Relaxed crystal structures

Au3In (Pmmn), relaxed in r2SCAN+rVV10:
{"group": "Pmmn", "origin": 2, "cell": {"a": 4.742, "b": 5.896, "c": 5.167}, "sites": [["Au", "2a", 0.25, 0.25, 0.1645], ["Au", "4e", 0.25, 0.0016, 0.6667], ["In", "2b", 0.25, 0.75, 0.1693]]}

K3Au5In (Imma), relaxed in r2SCAN+rVV10:
{"group": "Imma", "cell": {"a": 5.532, "b": 19.621, "c": 8.406}, "sites": [["Au", "4a", 0, 0, 0], ["Au", "8g", 0.25, 0.0632, 0.75], ["Au", "8h", 0, 0.1454, 0.9633], ["In", "4e", 0, 0.25, 0.166], ["K", "8h", 0, 0.087, 0.3771], ["K", "4e", 0, 0.25, 0.6218]]}

CsAu4InS4 (P42/nmc), relaxed in r2SCAN+rVV10:
{"group": "P4_2/nmc", "origin": 2, "cell": {"a": 7.541, "c": 10.162}, "sites": [["In", "2a", 0.75, 0.25, 0.75], ["Cs", "2b", 0.75, 0.25, 0.25], ["Au", "8e", 0, 0, 0], ["S", "8g", 0.25, 0.4669, 0.1282]]}

CsAu4InS4 (P-421c), relaxed in r2SCAN+rVV10:
{"group": "P-42_1c", "cell": {"a": 7.326, "c": 10.506}, "sites": [["In", "2a", 0, 0, 0], ["Cs", "2b", 0, 0, 0.5], ["Au", "8e", 0.3192, 0.2294, 0.2529], ["S", "8e", 0.0757, 0.2821, 0.1194]]}

PtAu2In2 (P-3m1), relaxed in r2SCAN+rVV10:
{"group": "P-3m1", "cell": {"a": 4.171, "c": 6.851}, "sites": [["Pt", "1a", 0, 0, 0], ["Au", "2d", "1/3", "2/3", 0.6086], ["In", "2d", "1/3", "2/3", 0.1853]]}

Au3InBi (P-3m1), relaxed in r2SCAN+rVV10:
{"group": "P-3m1", "cell": {"a": 4.561, "c": 12.52}, "sites": [["In", "2d", "2/3", "1/3", 0.0802], ["Au", "2d", "1/3", "2/3", 0.1437], ["Au", "2c", 0, 0, 0.2278], ["Au", "2d", "2/3", "1/3", 0.3159], ["Bi", "2d", "1/3", "2/3", 0.4014]]}

Au3InPb (P-3m1), relaxed in r2SCAN+rVV10:
{"group": "P-3m1", "cell": {"a": 4.586, "c": 12.291}, "sites": [["In", "2d", "2/3", "1/3", 0.0844], ["Au", "2d", "1/3", "2/3", 0.1429], ["Au", "2c", 0, 0, 0.2281], ["Au", "2d", "2/3", "1/3", 0.3196], ["Pb", "2d", "1/3", "2/3", 0.4071]]}

AuIn (Cmcm), relaxed in r2SCAN+rVV10:
{"group": "Cmcm", "cell": {"a": 3.646, "b": 10.612, "c": 4.268}, "sites": [["In", "4c", 0, 0.1468, 0.25], ["Au", "4c", 0, 0.4094, 0.25]]}

Au3In2Bi (Cmcm), relaxed in r2SCAN+rVV10:
{"group": "Cmcm", "cell": {"a": 3.858, "b": 31.609, "c": 4.299}, "sites": [["Au", "4c", 0, 0.4698, 0.25], ["In", "4c", 0, 0.0448, 0.25], ["In", "4c", 0, 0.3829, 0.25], ["Au", "4c", 0, 0.1311, 0.25], ["Au", "4c", 0, 0.8095, 0.25], ["Bi", "4c", 0, 0.7156, 0.25]]}

Au6In3Pb (P-3m1), relaxed in r2SCAN+rVV10:
{"group": "P-3m1", "cell": {"a": 4.592, "c": 23.671}, "sites": [["In", "2d", "2/3", "1/3", 0.0433], ["Au", "2d", "1/3", "2/3", 0.0737], ["Au", "2c", 0, 0, 0.1203], ["Au", "2d", "2/3", "1/3", 0.1674], ["In", "2d", "1/3", "2/3", 0.198], ["In", "2d", "2/3", "1/3", 0.2848], ["Au", "2d", "1/3", "2/3", 0.3153], ["Au", "2c", 0, 0, 0.3593], ["Au", "2d", "2/3", "1/3", 0.4064], ["Pb", "2d", "1/3", "2/3", 0.4522]]}

Au6In3Pb (P-3m1), relaxed in r2SCAN:
{"group": "P-3m1", "cell": {"a": 4.616, "c": 23.95}, "sites": [["In", "2d", "2/3", "1/3", 0.0437], ["Au", "2d", "1/3", "2/3", 0.0728], ["Au", "2c", 0, 0, 0.1198], ["Au", "2d", "2/3", "1/3", 0.1675], ["In", "2d", "1/3", "2/3", 0.1969], ["In", "2d", "2/3", "1/3", 0.2843], ["Au", "2d", "1/3", "2/3", 0.3137], ["Au", "2c", 0, 0, 0.3583], ["Au", "2d", "2/3", "1/3", 0.4055], ["Pb", "2d", "1/3", "2/3", 0.4507]]}

Au3InPb (P21/c), relaxed in r2SCAN:
{"group": "P2_1/c", "cell": {"a": 12.107, "b": 4.816, "c": 7.769, "beta": 87.62}, "sites": [["In", "4e", 0.0855, 0.5739, 0.3199], ["Au", "4e", 0.1436, 0.077, 0.1564], ["Au", "4e", 0.2318, 0.5679, -0.0005], ["Au", "4e", 0.3205, 0.084, 0.8404], ["Pb", "4e", 0.4081, 0.5782, 0.674]]}

Au3InBi (P21/c), relaxed in r2SCAN+rVV10:
{"group": "P2_1/c", "cell": {"a": 12.001, "b": 4.861, "c": 7.621, "beta": 87.35}, "sites": [["In", "4e", 0.0834, 0.5812, 0.3195], ["Au", "4e", 0.1459, 0.0839, 0.1592], ["Au", "4e", 0.2319, 0.576, 0.0036], ["Au", "4e", 0.3213, 0.0966, 0.8447], ["Bi", "4e", 0.4062, 0.5874, 0.6777]]}

Au3InBi (Pm), relaxed in r2SCAN+rVV10:
{"group": "Pm", "cell": {"a": 5.461, "b": 4.47, "c": 18.309, "beta": 107.6}, "sites": [["Au", "1a", 0.667, 0, 0], ["Au", "1b", 0.3445, 0.5, 0.0072], ["Au", "1a", 0.2161, 0, 0.0837], ["In", "1b", 0.9018, 0.5, 0.0965], ["Au", "1a", 0.7792, 0, 0.176], ["Au", "1b", 0.4574, 0.5, 0.1737], ["In", "1a", 0.3308, 0, 0.2544], ["Au", "1b", 1.0133, 0.5, 0.2699], ["Au", "1a", 0.9304, 0, 0.3582], ["Au", "1b", 0.5846, 0.5, 0.3375], ["Au", "1a", 0.5137, 0, 0.4282], ["In", "1b", 0.2182, 0.5, 0.4389], ["Au", "1a", 1.1913, 0, 0.5377], ["Au", "1b", 0.8176, 0.5, 0.5044], ["In", "1a", 0.7673, 0, 0.5951], ["Au", "1b", 0.4911, 0.5, 0.6168], ["Bi", "1a", 0.3323, 0, 0.712], ["Bi", "1b", 0.9564, 0.5, 0.749], ["Bi", "1a", 0.0346, 0, 0.91], ["Bi", "1b", 0.5623, 0.5, 0.8811]]}

Au3InBi (Cc), relaxed in r2SCAN+rVV10:
{"group": "Cc", "cell": {"a": 13.719, "b": 4.898, "c": 7.692, "beta": 120.36}, "sites": [["In", "4a", 0.08, 0.3285, 0.4], ["Au", "4a", 0.1463, 0.8296, 0.3037], ["Au", "4a", 0.2215, 0.319, 0.2218], ["Au", "4a", 0.3346, 0.8628, 0.1785], ["Bi", "4a", 0.3991, 0.3553, 0.073]]}
